Relaxed structures: amorphous SiO2/HfO2 with an oxide layer of 75% Y and 25% Ce

Each slab has the added oxide between SiO2 below and HfO2 above. Learned potentials melted, quenched and relaxed it. DFT then relaxed only its middle, for up to 12 steps.

A slab (Ce2Hf24O109Si24Y6), relaxed in r2SCAN:
165
Lattice="10.5 0 0 0 10.5 0 0 0 29" pbc="T T F"
O 0.076 7.246 5.074
O 2.615 6.814 5.25
O 7.717 6.801 5.603
O 5.443 2.107 5.74
O 3.907 4.44 5.654
O 1.752 9.341 5.715
O 6.523 4.466 5.791
Si 1.427 7.761 5.825
O 3.986 0.092 5.9
O 5.176 6.732 5.892
Si 9.23 7.217 6.003
Si 3.738 6.014 6.082
O 6.92 10.473 6.086
Si 5.208 3.607 6.217
O 9.103 8.836 6.189
Si 5.449 0.635 6.42
Si 6.545 5.991 6.359
Si 2.524 10.424 6.647
O 1.488 1.186 6.873
Si 8.323 10.082 6.856
O 9.539 5.99 7.047
O 9.348 0.839 7.058
O 10.342 3.313 7.087
O 1.266 7.563 7.442
Si 0.108 1.765 7.568
O 3.376 6.123 7.667
O 5.057 3.62 7.834
Si 10.142 4.735 7.868
O 5.37 0.556 8.039
O 6.45 5.825 8.01
O 2.964 9.984 8.166
O 7.96 9.428 8.283
Si 2.001 6.512 8.438
O 1.083 5.178 8.478
Si 5.653 4.68 8.897
Si 4.172 0.146 9.045
O 0.225 1.847 9.199
O 9.425 4.194 9.252
O 3.568 1.467 9.823
O 4.425 5.209 9.823
Si 8.177 9.202 9.848
O 2.314 7.015 9.92
O 6.699 4.076 9.996
O 8.576 7.65 10.004
O 0.824 9.028 10.034
O 4.347 9.58 10.247
Si 10.019 3.056 10.262
O 6.783 9.571 10.553
O 9.159 10.271 10.593
Y 1.124 0.388 10.824
O 8.785 2.231 10.938
Si 1.334 7.824 10.953
Si 3.846 1.86 11.408
O 0.643 3.241 11.359
Si 4.317 5.026 11.442
O 0.142 6.806 11.412
Si 9.039 6.918 11.395
Si 5.473 9.856 11.391
Si 7.059 4.555 11.54
O 8.41 5.447 11.54
O 4.238 3.38 11.652
Si 8.877 0.857 11.823
O 5.146 0.92 11.872
O 5.792 5.51 12.005
O 2.575 1.347 12.22
O 3.244 5.866 12.226
O 1.983 8.517 12.288
O 8.474 7.9 12.539
O 10.308 0.765 12.613
O 7.138 3.402 12.62
O 7.606 0.462 12.713
O 5.432 8.855 12.65
Y 3.641 7.612 13.397
Y 1.202 2.717 13.516
Hf 7.325 8.906 13.734
Y 6.281 1.999 13.861
O 3.057 3.59 14.259
O 8.694 9.894 14.826
Ce 0.279 9.563 14.929
O 6.227 10.375 14.94
O 9.95 3.044 14.957
O 9.874 7.521 14.981
O 1.425 0.884 15.061
O 3.788 9.179 15.064
O 1.029 5.357 15.202
O 4.059 6.455 15.254
O 6.916 7.756 15.279
O 6.567 3.125 15.624
O 4.312 1.301 15.704
Si 4.807 10.247 15.697
Hf 2.969 4.744 15.791
O 1.66 7.853 15.835
Si 0.462 6.729 15.856
Y 6.181 5.739 16.133
O 1.819 3.297 16.651
Ce 10.088 3.846 16.706
Y 7.72 9.452 16.722
Hf 2.344 1.409 16.788
Hf 3.518 7.95 16.909
O 4.592 4.213 16.952
O 9.888 9.579 17.103
Hf 5.566 2.502 17.228
O 5.032 9.655 17.209
O 10.378 6.17 17.279
O 7.78 4.964 17.485
O 2.338 9.904 17.509
O 7.206 0.894 17.566
O 5.232 6.893 17.639
O 2.696 6.244 17.692
O 0.647 1.458 18.026
O 3.9 1.583 18.172
Hf 0.559 9.848 18.73
O 0.602 4.007 18.797
O 6.388 2.908 19.046
O 3.721 8.309 19.098
O 0.685 8.022 19.17
Hf 3.968 10.31 19.193
Hf 0.623 6.08 19.285
Hf 7.566 4.626 19.374
Hf 4.089 6.367 19.36
Hf 7.504 1.259 19.498
O 8.85 2.884 19.488
Hf 0.228 2.352 19.744
O 9.442 0.34 19.857
O 5.84 0.131 19.965
O 2.135 0.182 20
O 5.805 5.435 19.966
O 9.277 5.531 19.994
O 2.389 5.493 20.073
O 7.546 1.5 21.649
O 7.546 6.746 21.631
O 0.552 6.752 21.633
O 4.036 6.752 21.634
O 0.549 1.504 21.652
O 4.04 1.504 21.652
O 0.548 4.222 21.845
O 4.048 4.223 21.845
O 7.547 4.217 21.835
O 0.55 9.476 21.835
O 4.046 9.477 21.835
O 7.548 9.472 21.828
Hf 2.298 0.095 22.132
Hf 5.798 0.09 22.127
Hf 9.299 0.089 22.128
Hf 2.297 5.339 22.123
Hf 5.798 5.334 22.119
Hf 9.298 5.333 22.119
Hf 0.547 2.752 23.239
Hf 4.047 2.753 23.238
Hf 7.547 2.75 23.235
Hf 0.549 7.999 23.219
Hf 4.046 8.001 23.22
Hf 7.548 7.998 23.214
O 2.297 1.457 23.614
O 5.798 1.454 23.605
O 9.297 1.452 23.607
O 2.296 6.707 23.598
O 5.796 6.705 23.585
O 9.299 6.702 23.587
O 5.8 9.145 23.646
O 9.296 9.143 23.645
O 2.297 3.902 23.658
O 5.801 3.899 23.657
O 9.294 3.898 23.656
O 2.298 9.149 23.651

A slab (Ce2Hf24O109Si24Y6), relaxed in r2SCAN:
165
Lattice="10.5 0 0 0 10.5 0 0 0 29" pbc="T T F"
O 3.533 9.895 5.018
O 1.272 0.677 5.107
O 3.287 2.171 5.074
O 3.229 7.18 5.367
O 9.991 2.781 5.461
Si 2.821 0.724 5.621
O 2.45 4.68 5.584
O 9.232 0.253 5.81
O 5.011 3.895 5.761
Si 0.002 1.269 5.868
O 7.404 2.807 5.917
Si 3.462 3.5 5.981
Si 3.416 8.642 6.048
Si 2.376 6.126 6.279
Si 8.826 3.444 6.389
O 0.836 6.633 6.441
O 8.62 5.064 6.487
Si 6.089 3.212 6.765
O 1.993 8.897 6.844
O 7.237 9.408 6.935
O 4.726 8.61 6.982
Si 8.752 9.887 7.109
O 3.221 0.674 7.227
O 6.768 6.92 7.181
O 9.786 8.64 7.282
O 0.48 1.343 7.427
Si 0.744 7.982 7.371
O 5.498 1.942 7.587
O 3.233 3.182 7.58
Si 7.53 5.58 7.603
Si 6.188 8.374 7.599
O 6.457 4.384 7.816
O 3.021 6.167 7.794
O 9.069 2.975 7.931
Si 3.953 1.817 8.129
O 8.807 0.345 8.429
Si 9.789 1.639 8.488
O 1.118 7.589 8.906
O 8.26 5.726 9.037
Si 2.516 6.795 9.196
O 6.121 8.56 9.206
O 3.733 1.668 9.684
O 3.647 7.792 9.746
O 10.06 1.76 10.068
O 2.34 5.617 10.233
Si 4.949 8.506 10.337
Si 8.633 5.241 10.551
O 10.261 4.985 10.707
O 4.521 9.975 10.741
Ce 7.937 0.815 10.936
Si 4.502 1.052 10.976
O 5.993 1.617 11.017
O 8.244 3.717 11.086
O 8.171 6.372 11.573
O 2.48 3.548 11.693
Si 2.641 5.182 11.744
O 5.48 7.809 11.693
O 7.856 9.547 11.725
Ce 10.266 3.347 11.979
O 4.16 5.615 12.126
O 3.642 1.315 12.304
O 8.932 1.417 12.843
O 1.556 5.674 12.806
Si 4.775 6.919 12.877
Si 2.884 2.566 12.958
Y 7.912 7.727 13.105
O 1.45 2.238 13.608
O 3.633 7.587 13.806
O 3.924 3.41 13.892
O 6.027 6.7 13.9
O 9.767 3.972 14.108
Si 8.374 0.733 14.218
O 9.642 6.7 14.314
O 8.751 9.618 14.415
O 6.822 0.907 14.502
Y 1.522 6.907 14.511
O 1.014 9.186 14.849
O 3.546 0.144 15.032
Si 9.552 5.28 15.092
Si 3.746 4.102 15.347
O 9.353 1.237 15.468
O 3.029 5.58 15.493
Y 0.568 2.726 15.589
Si 2.316 9.862 15.625
Y 4.81 6.941 15.831
O 8.199 5.047 15.933
Y 5.43 0.407 16.035
O 5.184 4.515 16.02
O 0.412 5.15 16.039
O 2.68 3.188 16.114
O 6.056 8.724 16.125
Hf 9.925 9.809 16.088
O 2.817 8.445 16.367
O 1.398 0.397 16.586
O 9.046 8.269 16.96
O 6.316 2.318 17.156
Hf 6.89 4.311 17.202
O 6.467 6.44 17.64
Hf 7.199 8.322 17.677
Y 2.078 4.827 17.805
O 0.763 2.839 17.869
O 9.243 0.198 17.962
O 3.841 6.607 18.065
O 3.815 10.289 18.09
O 6.548 10.255 18.072
O 8.525 3.271 18.201
Hf 2.642 8.324 18.415
Hf 2.202 1.315 18.52
Hf 7.627 1.46 18.473
O 3.336 3.011 18.456
O 1.137 7.018 18.492
O 1.322 9.744 18.942
O 6.07 4.504 19.129
Hf 5.175 6.379 19.533
O 6.149 8.242 19.53
Hf 10.115 3.2 19.577
O 0.869 4.776 19.673
Hf 5.088 10.14 19.673
O 6.119 1.49 19.846
Hf 4.763 3.091 19.776
Hf 10.207 6.475 19.829
Hf 10.118 10.255 19.75
O 0.824 1.491 19.959
O 3.677 8.434 20.146
O 9.262 8.356 20.083
O 3.604 1.234 20.206
O 8.825 1.412 20.204
O 3.825 4.936 20.243
O 8.914 5.011 20.175
O 4.882 3.139 21.831
O 10.135 3.134 21.847
O 4.883 6.641 21.827
O 10.134 6.636 21.848
O 4.881 10.142 21.83
O 10.133 10.132 21.845
O 2.357 3.139 22.029
O 7.608 3.142 22.036
O 2.354 6.639 22.024
O 7.611 6.644 22.036
O 2.354 10.136 22.026
O 7.607 10.146 22.037
Hf 3.474 1.389 22.312
Hf 8.725 1.392 22.331
Hf 3.473 4.891 22.311
Hf 8.725 4.892 22.332
Hf 3.473 8.389 22.309
Hf 8.725 8.395 22.33
Hf 0.894 3.136 23.426
Hf 6.135 3.143 23.419
Hf 0.893 6.637 23.426
Hf 6.135 6.644 23.416
Hf 0.892 10.135 23.424
Hf 6.133 10.144 23.419
O 2.044 1.385 23.843
O 4.843 1.396 23.787
O 10.102 1.386 23.8
O 2.04 4.89 23.844
O 4.842 4.896 23.785
O 7.282 4.894 23.848
O 10.097 4.884 23.804
O 2.042 8.384 23.844
O 4.842 8.393 23.783
O 7.282 8.395 23.849
O 10.098 8.392 23.803
O 7.285 1.395 23.854

A slab (Ce2Hf24O109Si24Y6), relaxed in r2SCAN:
165
Lattice="10.5 0 0 0 10.5 0 0 0 29" pbc="T T F"
O 6.418 1.572 5.173
O 6.151 4.342 5.199
O 4.098 6.416 5.174
O 1.29 6.825 5.218
O 8.534 3.008 5.346
O 9.166 7.465 5.318
O 7.341 9.453 5.479
O 0.769 2.7 5.745
Si 6.956 3.012 5.742
O 6.619 6.899 5.75
O 4.811 10.078 5.738
O 10.021 4.987 5.807
Si 5.498 5.743 5.806
Si 6.309 0.128 5.932
Si 10.364 6.546 5.948
Si 2.75 7.057 5.913
Si 7.791 7.989 6.032
O 2.774 8.665 6.144
O 2.642 0.963 6.203
Si 9.867 3.431 6.153
Si 3.431 10.082 6.566
Si 2.055 2.389 6.701
O 3.116 3.634 6.721
O 5.06 5.32 7.312
O 2.64 6.227 7.307
O 6.863 2.955 7.375
O 6.517 0.387 7.517
O 10.346 6.828 7.559
O 8.091 8.083 7.64
O 9.66 3.035 7.728
Si 3.524 4.917 7.665
O 3.594 10.123 8.173
O 1.585 2.335 8.259
Si 6.589 1.735 8.402
Si 9.029 7.041 8.479
O 4.907 1.918 8.629
O 8.13 5.674 8.653
Si 0.258 2.955 8.923
Si 3.936 0.751 9.297
O 3.561 4.49 9.283
O 0.673 4.452 9.484
O 9.512 7.724 9.842
O 7.198 1.496 9.862
O 5.913 5.151 9.907
Si 7.485 5.25 10.122
O 10.081 2.203 10.186
O 2.734 1.068 10.272
O 5.036 0.139 10.392
O 7.958 3.761 10.512
Si 4.688 4.295 10.474
Si 5.945 1.385 10.937
O 5.169 2.819 11.045
Si 0.792 4.915 11.023
O 1.085 9.051 11.02
Si 0.046 7.892 11.073
O 0.905 6.488 11.241
Si 9.139 2.982 11.276
O 7.815 6.206 11.385
O 10.025 4.277 11.807
O 1.938 4.23 11.937
O 4.306 5.004 11.906
Y 2.714 10.121 11.914
O 6.973 8.577 12.025
O 6.488 0.856 12.35
O 9.587 7.859 12.437
Si 7.971 7.381 12.503
O 8.95 2.195 12.644
O 4.612 9.585 12.939
Si 6.179 9.754 12.87
Si 3.148 4.652 12.961
O 1.361 0.925 13.238
Ce 0.464 3.038 13.857
O 1.949 9.019 13.897
O 3.111 3.404 13.983
O 2.82 5.904 13.967
O 7.811 6.958 14.06
O 7.104 9.891 14.182
O 10.416 5.027 14.449
Y 0.851 7.159 14.379
Si 1.254 10.357 14.487
Ce 7.62 1.706 14.655
O 7.466 3.663 14.987
O 10.319 9.884 15.079
O 9.939 2.129 15.275
O 5.491 1.08 15.595
Y 8.554 5.422 15.598
Y 8.386 8.873 15.571
O 1.936 0.662 15.738
Y 3.628 2.096 15.729
O 9.833 7.27 15.937
Hf 3.08 5.298 15.977
O 4.704 4.098 16.141
O 7.98 0.419 16.438
O 1.824 6.838 16.409
O 1.816 3.931 16.544
O 6.769 8.687 17.041
Y 0.051 0.522 17.166
Hf 6.108 0.235 17.304
O 6.912 5.675 17.564
O 4.154 5.978 17.706
O 9.444 9.077 17.713
O 4.259 2.147 17.833
O 6.759 2.238 17.786
O 9.428 2.384 17.844
O 9.771 5.455 17.772
Hf 0.378 7.582 17.807
O 4.537 9.202 17.908
Hf 5.661 3.853 17.966
Hf 5.704 7.409 18.121
O 1.475 9.362 18.067
Hf 0.395 3.695 18.167
O 1.409 1.85 18.389
O 7.018 0.19 19.203
O 1.845 7.175 19.229
Hf 3.067 9.104 19.242
Hf 8.154 2.108 19.328
Hf 8.337 5.632 19.305
Hf 3.049 2.254 19.373
O 1.899 4.146 19.424
Hf 8.385 9.198 19.41
O 7.155 3.985 19.503
Hf 3.111 5.728 19.463
O 7.134 7.445 19.496
O 4.443 3.967 19.722
O 9.675 7.398 19.729
O 9.511 0.417 19.836
O 4.398 7.432 19.841
O 3.763 0.411 19.859
O 9.667 3.937 19.877
O 3.18 2.177 21.487
O 8.43 2.176 21.49
O 3.18 5.679 21.487
O 8.43 5.677 21.489
O 3.181 9.176 21.486
O 8.43 9.175 21.488
O 0.457 2.174 21.689
O 5.709 2.176 21.685
O 0.458 5.673 21.687
O 5.709 5.675 21.684
O 0.459 9.174 21.686
O 5.708 9.176 21.683
Hf 4.597 0.427 21.971
Hf 9.847 0.422 21.974
Hf 4.597 3.926 21.97
Hf 9.846 3.923 21.975
Hf 4.596 7.426 21.969
Hf 9.846 7.423 21.974
Hf 1.933 2.173 23.074
Hf 7.182 2.174 23.074
Hf 1.934 5.673 23.074
Hf 7.183 5.675 23.074
Hf 1.935 9.172 23.073
Hf 7.182 9.175 23.073
O 3.23 0.425 23.443
O 8.479 0.424 23.447
O 3.229 3.925 23.442
O 8.478 3.926 23.448
O 3.23 7.426 23.445
O 8.479 7.426 23.449
O 0.788 0.422 23.499
O 6.037 0.426 23.496
O 0.788 3.923 23.502
O 6.037 3.927 23.498
O 0.79 7.423 23.499
O 6.038 7.426 23.496

A slab (Ce2Hf24O109Si24Y6), relaxed in r2SCAN:
165
Lattice="10.5 0 0 0 10.5 0 0 0 29" pbc="T T F"
O 5.259 4.156 5.135
O 2.559 4.74 5.065
O 4.433 6.752 5.079
O 10.474 4.151 5.402
Si 4.066 5.213 5.513
O 2.59 8.597 5.512
O 5.955 1.586 5.62
O 5.133 9.379 5.575
O 7.864 3.404 5.813
O 10.284 9.016 5.79
Si 4.122 8.143 5.918
Si 6.244 3.152 5.999
Si 1.242 4.993 6.017
O 0.971 6.608 6.048
O 7.634 10.082 6.076
Si 6.064 0.06 6.233
Si 1.165 8.214 6.219
Si 9.262 3.897 6.477
Si 8.955 9.348 6.715
O 3.843 5.244 7.112
O 9.126 5.378 7.119
O 8.441 7.936 7.289
O 5.896 3.523 7.545
O 4.256 7.725 7.516
O 1.379 4.453 7.568
O 5.434 0.229 7.733
O 9.848 2.943 7.691
O 1.408 8.662 7.752
O 6.817 6.023 7.893
O 9.446 10.3 7.929
Si 8.358 6.497 7.969
Si 3.867 6.323 8.306
Si 6.134 4.733 8.606
Si 0.545 3.571 8.666
O 7.555 1.124 9.098
Si 5.933 0.771 9.201
O 2.599 6.847 9.227
Si 8.84 0.169 9.34
O 4.845 5.46 9.325
Si 1.623 8.158 9.266
O 1.399 2.457 9.436
O 8.734 6.429 9.529
O 5.225 2.095 9.669
O 7.245 4.312 9.803
O 10.122 4.295 9.817
O 0.149 8.107 9.974
O 8.186 9.413 10.14
O 10.201 0.408 10.205
Si 8.718 4.99 10.279
O 2.022 9.409 10.351
O 5.702 10.025 10.361
Si 0.323 9.52 10.833
Si 2.1 2.536 10.907
O 2.944 3.896 10.951
O 3.182 1.34 11.255
Si 7.096 9.806 11.283
Y 4.786 3.053 11.446
O 7.224 0.882 11.839
O 8.732 5.104 11.883
O 1.138 2.397 12.248
Y 3.408 9.822 12.19
O 10.451 9.537 12.359
O 7.353 8.9 12.537
O 2.449 8.027 12.966
O 10.48 6.742 13.161
Si 6.567 1.128 13.316
O 6.148 2.713 13.325
Si 9.241 5.681 13.329
O 5.187 0.245 13.488
Si 2.061 2.02 13.573
O 3.488 2.84 13.578
O 2.183 0.375 13.742
O 7.995 6.633 13.884
Si 1.379 7.306 13.922
Y 9.114 9.143 13.93
O 9.664 4.484 14.322
O 7.689 0.702 14.411
O 5.63 8.086 14.489
O 5.721 5.382 14.685
Y 9.383 2.253 14.832
O 1.142 2.501 14.82
Si 6.573 6.771 14.759
Hf 4.903 3.573 14.915
O 1.943 6.127 14.89
O 0.652 8.429 14.909
O 10.184 0.255 15.31
Ce 5.054 9.856 15.645
Hf 1.521 10.127 15.722
Y 1.188 4.425 15.906
O 3.225 8.699 15.886
O 3.342 0.763 15.967
O 5.941 2.437 16.061
O 3.354 3.608 16.249
O 7.182 7.165 16.191
O 9.822 3.143 16.737
Ce 3.306 7.361 17.543
Hf 3.347 2.02 17.59
O 5.244 8.603 17.631
O 1.465 0.744 17.723
O 1.299 8.708 17.663
O 1.283 5.961 17.801
O 5.008 0.602 17.863
O 5.192 6.046 17.918
O 8.65 8.67 17.922
O 8.708 6.114 18.04
O 8.656 0.996 18.08
Y 6.674 2.028 18.053
Hf 6.917 7.358 18.128
Hf 10.42 2.058 18.283
O 1.768 3.223 18.299
Hf 10.262 7.505 18.331
O 4.613 3.114 18.725
O 7.047 3.771 19.183
O 3.291 8.698 19.393
Hf 1.618 9.96 19.45
Hf 1.451 4.811 19.484
Hf 5.192 4.814 19.472
Hf 5.038 9.897 19.459
Hf 8.531 10.022 19.486
O 10.142 3.604 19.573
Hf 8.591 4.882 19.563
O 6.8 8.819 19.626
O 3.279 5.688 19.841
O 10.355 8.819 19.818
O 3.246 0.755 19.888
O 6.768 0.788 19.973
O 10.423 0.821 19.974
O 6.854 6.15 19.976
O 10.401 6.153 19.988
O 1.572 4.897 21.617
O 5.074 4.897 21.617
O 8.575 4.897 21.616
O 1.574 10.146 21.618
O 5.072 10.146 21.618
O 8.575 10.146 21.619
O 1.573 2.171 21.81
O 5.074 2.172 21.812
O 8.571 2.172 21.81
O 1.573 7.423 21.808
O 5.073 7.423 21.812
O 8.573 7.423 21.81
Hf 3.323 1.057 22.101
Hf 6.822 1.058 22.101
Hf 10.322 1.057 22.1
Hf 3.322 6.308 22.099
Hf 6.822 6.308 22.099
Hf 10.322 6.307 22.099
Hf 1.573 3.643 23.2
Hf 5.074 3.644 23.2
Hf 8.573 3.644 23.2
Hf 1.573 8.893 23.201
Hf 5.074 8.893 23.202
Hf 8.574 8.893 23.202
O 3.323 2.496 23.626
O 6.822 2.495 23.628
O 10.322 2.496 23.623
O 3.322 4.937 23.573
O 6.825 4.937 23.573
O 10.322 4.938 23.573
O 3.322 7.745 23.625
O 6.823 7.745 23.627
O 10.323 7.745 23.625
O 3.323 10.187 23.576
O 6.823 10.186 23.575
O 10.324 10.188 23.575

A slab (Ce2Hf24O109Si24Y6), relaxed in r2SCAN:
165
Lattice="10.5 0 0 0 10.5 0 0 0 29" pbc="T T F"
O 8.712 0.802 5.08
O 3.571 0.845 5.247
O 0.924 1.578 5.194
O 3.072 6.178 5.235
O 9.361 3.34 5.322
O 2.744 3.464 5.335
O 8.337 8.736 5.521
O 6.132 10.405 5.478
O 0.664 5.128 5.643
Si 9.87 1.815 5.659
O 8.807 6.131 5.731
O 4.128 8.732 5.705
Si 2.43 1.911 5.763
Si 7.721 10.218 5.823
Si 2.249 4.91 5.884
Si 4.583 10.281 6.005
Si 9.651 4.77 6.065
Si 3.612 7.319 6.292
Si 8.448 7.494 6.561
O 4.711 6.505 7.17
O 9.931 1.533 7.263
O 7.008 7.413 7.255
O 2.352 7.602 7.301
O 2.51 1.845 7.391
O 7.852 10.403 7.436
O 2.392 4.998 7.509
O 4.439 0.126 7.607
O 9.295 4.494 7.638
O 9.434 7.773 7.839
O 7.606 2.42 7.932
O 6.715 4.896 8.02
Si 6.062 6.389 8.03
Si 8.604 1.15 8.117
Si 2.115 6.365 8.34
Si 3.667 1.329 8.409
Si 7.96 3.932 8.39
O 4.771 2.489 8.785
O 0.656 6.248 8.982
Si 9.911 7.253 9.278
O 5.72 6.902 9.52
O 3.113 6.422 9.605
O 2.777 0.83 9.696
O 8.982 1.042 9.694
O 8.648 3.69 9.881
O 8.828 6.432 10.1
O 0.631 2.54 10.154
O 0.045 8.437 10.212
Si 9.538 2.372 10.449
Si 4.665 3.082 10.373
O 4.935 4.667 10.413
Si 4.515 6.219 10.367
Si 1.996 1.823 10.743
O 3.126 2.96 10.973
O 5.717 2.341 11.318
Y 9.473 5.165 11.627
O 2.315 8.485 11.595
Si 0.703 8.241 11.681
O 4.393 6.878 11.828
O 9.222 2.642 11.988
O 1.513 1.09 12.095
O 0.303 6.805 12.37
O 7.555 5.029 12.513
Si 3.499 8.008 12.598
O 0.137 9.382 12.675
Y 7.173 2.602 12.807
Si 0.767 0.248 13.289
O 4.466 9.091 13.271
O 2.728 7.259 13.858
O 0.933 4.321 14.009
Si 7.314 5.511 14.043
O 10.13 0.928 14.144
O 6.836 1.001 14.234
O 2.038 10.383 14.285
O 6.24 6.628 14.514
O 6.768 4.013 14.58
O 8.745 6.063 14.646
Y 0.701 6.41 14.65
Y 4.934 0.023 14.756
O 4.065 2.49 15.261
Ce 1.791 3.32 15.51
Ce 4.127 6.945 15.558
Y 8.582 0.753 15.662
O 2.545 5.545 15.793
O 9.467 2.8 15.867
Si 1.94 9.967 15.884
Hf 5.599 3.37 16.094
O 1.002 8.673 16.212
O 5.91 8.903 16.195
O 3.461 9.444 16.162
Y 7.765 7.414 16.335
O 8.889 9.186 16.368
O 1.397 0.869 16.578
O 10.49 5.121 16.569
O 5.244 5.324 16.553
Si 9.231 4.051 16.801
O 6.564 1.785 16.858
O 7.77 4.638 17.183
O 2.012 3.201 17.759
O 9.441 7.136 17.88
O 9.456 0.511 18.012
Hf 10.313 8.939 17.97
O 4.077 7.173 18.06
Hf 5.283 8.917 18.077
O 4.257 0.264 18.249
O 4.87 3.443 18.213
O 9.835 3.531 18.299
O 6.621 7.368 18.286
Hf 0.64 1.693 18.432
Hf 5.772 5.591 18.546
Hf 0.232 5.778 18.597
Hf 5.773 1.567 18.695
O 1.278 7.521 18.872
O 1.37 10.245 18.9
O 6.689 10.153 18.958
Hf 3.17 3.567 19.534
O 1.967 5.196 19.577
Hf 3.03 0.21 19.845
Hf 8.474 0.229 19.807
O 7.289 2.033 19.837
O 6.98 4.879 19.844
Hf 2.99 7.009 19.764
Hf 8.474 3.699 19.872
O 1.954 1.993 19.955
O 9.595 9.123 19.997
O 4.385 5.423 20.103
O 4.045 8.853 20.118
O 9.801 1.828 20.245
O 9.766 5.287 20.234
O 4.421 1.868 20.263
O 3.233 0.136 21.895
O 8.486 0.13 21.893
O 3.234 3.624 21.886
O 8.489 3.642 21.885
O 3.24 7.113 21.892
O 8.492 7.141 21.884
O 0.512 0.132 22.1
O 5.758 0.134 22.089
O 0.511 3.635 22.087
O 5.763 3.633 22.073
O 0.518 7.136 22.084
O 5.764 7.129 22.075
Hf 4.642 1.884 22.376
Hf 9.899 1.885 22.378
Hf 4.643 5.379 22.37
Hf 9.899 5.387 22.371
Hf 4.65 8.878 22.373
Hf 9.899 8.882 22.383
Hf 1.984 0.131 23.483
Hf 7.23 0.134 23.474
Hf 1.983 3.631 23.474
Hf 7.227 3.637 23.466
Hf 1.982 7.127 23.477
Hf 7.232 7.132 23.466
O 8.519 1.891 23.84
O 3.272 5.37 23.846
O 8.519 5.391 23.837
O 3.274 8.874 23.84
O 8.522 8.883 23.849
O 0.832 1.885 23.908
O 3.273 1.884 23.852
O 6.08 1.89 23.899
O 0.829 5.385 23.904
O 6.078 5.383 23.895
O 0.834 8.877 23.913
O 6.083 8.88 23.897

A slab (Ce2Hf24O109Si24Y6), relaxed in r2SCAN:
165
Lattice="10.5 0 0 0 10.5 0 0 0 29" pbc="T T F"
O 4.519 5.859 5.064
O 6.736 7.377 5.203
O 4.384 8.617 5.165
O 4.951 3.143 5.398
O 8.844 5.83 5.541
O 5.227 0.574 5.6
Si 5.155 7.275 5.587
O 8.979 3.137 5.74
O 2.621 10.382 5.853
O 0.638 4.596 5.997
Si 4.517 4.554 6.055
Si 8.043 7.101 6.138
Si 4.161 9.939 6.072
O 8.569 0.456 6.246
O 9.036 8.365 6.2
O 1.422 2.11 6.308
Si 9.541 4.578 6.257
Si 5.426 1.963 6.415
O 3.075 4.313 6.748
Si 8.461 1.982 6.762
Si 1.598 0.597 6.888
Si 1.624 3.633 6.862
O 6.899 2.22 6.981
Si 9.264 9.726 7.036
O 0.322 10.137 7.081
O 5.689 4.797 7.162
O 5.017 7.252 7.213
O 7.51 6.721 7.635
O 4.37 9.854 7.712
O 4.508 1.939 7.769
O 9.303 4.631 7.89
Si 6.006 6.187 7.934
O 9.339 2.092 8.143
O 2.257 0.732 8.367
O 1.1 3.578 8.415
O 8.564 9.489 8.504
Si 3.866 0.668 8.553
Si 10.008 3.449 8.775
O 5.492 6.028 9.456
Si 9.341 9.384 9.919
O 10.417 8.126 9.953
O 4.259 0.33 10.081
O 2.577 8.778 10.124
O 10.301 0.164 10.358
O 9.8 3.732 10.35
O 7.572 7.106 10.532
Si 6.009 6.971 10.655
Si 1.287 8.117 10.845
O 5.115 8.333 10.766
Si 3.924 9.412 10.805
O 8.289 9.367 11.158
O 1.717 6.672 11.364
Si 0.342 0.096 11.89
Si 10.069 4.096 11.925
O 1.562 1.084 12.18
O 6.993 1.066 12.175
O 1.17 4.3 12.208
O 5.913 6.258 12.174
O 0.924 9.058 12.158
O 3.556 9.768 12.363
Si 7.919 10.338 12.456
O 9.363 5.415 12.56
Si 1.961 5.634 12.604
Y 8.155 7.176 12.579
O 3.546 5.273 12.699
O 9.571 2.847 12.798
O 9.56 0.164 12.915
O 4.038 1.899 12.872
Si 2.984 0.752 12.95
Si 4.847 5.921 13.374
O 7.408 9.183 13.491
Y 5.971 2.006 13.884
O 1.583 6.425 13.98
O 9.656 7.909 14.102
O 4.549 7.282 14.176
O 5.601 4.827 14.36
O 2.537 0.221 14.457
Y 2.575 8.425 14.49
O 5.327 0.146 14.742
Hf 9.366 2.706 14.736
O 8.04 1.262 14.804
O 7.495 6.497 15.001
Y 9.512 10.094 15.178
Ce 10.08 6.393 15.299
Y 6.051 8.717 15.277
O 0.1 4.307 15.416
Si 6.762 5.144 15.505
O 0.144 1.527 15.616
O 4.569 2.511 15.639
O 7.754 3.858 15.577
O 0.826 8.498 15.949
Hf 3.891 0.711 16.001
O 3.854 8.969 16.17
O 7.907 9.219 16.312
O 6.201 5.139 17.056
Ce 0.749 3.338 17.432
O 2.712 1.943 17.533
Y 4.299 3.617 17.496
O 2.362 4.705 17.539
O 5.101 0.123 17.584
O 9.47 4.771 17.681
O 9.557 7.323 17.725
O 9.223 2.196 17.752
O 6.128 2.491 17.918
O 2.582 7.354 17.916
O 6.034 7.896 17.893
Hf 7.757 3.599 17.988
Hf 0.86 8.494 17.956
Hf 8.025 8.739 18.192
Hf 4.122 8.852 18.265
O 2.229 9.908 18.31
O 9.872 9.872 18.356
O 4.402 5.076 19.212
Hf 5.871 1.046 19.311
Hf 2.52 5.92 19.306
Hf 9.57 5.986 19.343
Hf 5.988 6.299 19.29
O 7.544 10.349 19.272
Hf 2.674 1.038 19.393
Hf 9.324 1.039 19.369
O 7.617 5.02 19.417
O 0.763 4.865 19.528
O 0.748 1.865 19.663
O 4.215 2.33 19.786
O 7.762 2.338 19.849
O 0.704 7.458 19.774
O 4.289 7.501 19.841
O 7.826 7.482 19.812
O 4.274 10.23 19.818
O 2.502 1.087 21.477
O 5.995 1.085 21.479
O 9.489 1.085 21.48
O 2.499 6.343 21.453
O 5.992 6.338 21.457
O 9.491 6.34 21.454
O 2.499 3.614 21.663
O 5.994 3.611 21.673
O 9.495 3.611 21.668
O 2.501 8.87 21.651
O 6.004 8.868 21.654
O 9.499 8.868 21.652
Hf 0.749 7.753 21.931
Hf 4.25 7.751 21.933
Hf 7.749 7.75 21.935
Hf 0.747 2.499 21.96
Hf 4.246 2.496 21.965
Hf 7.744 2.497 21.966
Hf 2.498 5.092 23.042
Hf 5.995 5.092 23.049
Hf 9.496 5.091 23.044
Hf 2.502 10.329 23.055
Hf 6.001 10.329 23.058
Hf 9.499 10.329 23.057
O 0.748 1.125 23.43
O 4.248 1.123 23.439
O 7.744 1.125 23.44
O 0.746 6.383 23.403
O 4.244 6.383 23.41
O 7.744 6.384 23.412
O 0.748 3.944 23.478
O 4.243 3.941 23.485
O 7.746 3.944 23.483
O 0.751 9.181 23.469
O 4.252 9.18 23.469
O 7.753 9.18 23.474
